Relaxed crystal structures

BaO (Cmcm), relaxed in r2SCAN:
{"group": "Cmcm", "cell": {"a": 3.989, "b": 31.948, "c": 5.526}, "sites": [["Ba", "4c", 0, 0.0393, 0.25], ["O", "4c", 0, 0.9578, 0.25], ["Ba", "4c", 0, 0.4037, 0.25], ["O", "4c", 0, 0.5937, 0.25], ["Ba", "4c", 0, 0.1589, 0.25], ["O", "4c", 0, 0.8383, 0.25], ["Ba", "4c", 0, 0.2807, 0.25], ["O", "4c", 0, 0.7165, 0.25]]}

BaO (R3m), relaxed in r2SCAN:
{"group": "R3m", "cell": {"a": 3.792, "c": 99.358}, "sites": [["O", "3a", 0, 0, 0], ["Ba", "3a", 0, 0, 0.3504], ["O", "3a", 0, 0, 0.0337], ["Ba", "3a", 0, 0, 0.717], ["O", "3a", 0, 0, 0.067], ["Ba", "3a", 0, 0, 0.4169], ["O", "3a", 0, 0, 0.1002], ["Ba", "3a", 0, 0, 0.7835], ["O", "3a", 0, 0, 0.1336], ["Ba", "3a", 0, 0, 0.4834], ["O", "3a", 0, 0, 0.8332], ["Ba", "3a", 0, 0, 0.1832], ["O", "3a", 0, 0, 0.8665], ["Ba", "3a", 0, 0, 0.5498], ["O", "3a", 0, 0, 0.8998], ["Ba", "3a", 0, 0, 0.2497], ["O", "3a", 0, 0, 0.933], ["Ba", "3a", 0, 0, 0.6164], ["O", "3a", 0, 0, 0.9663], ["Ba", "3a", 0, 0, 0.3163]]}
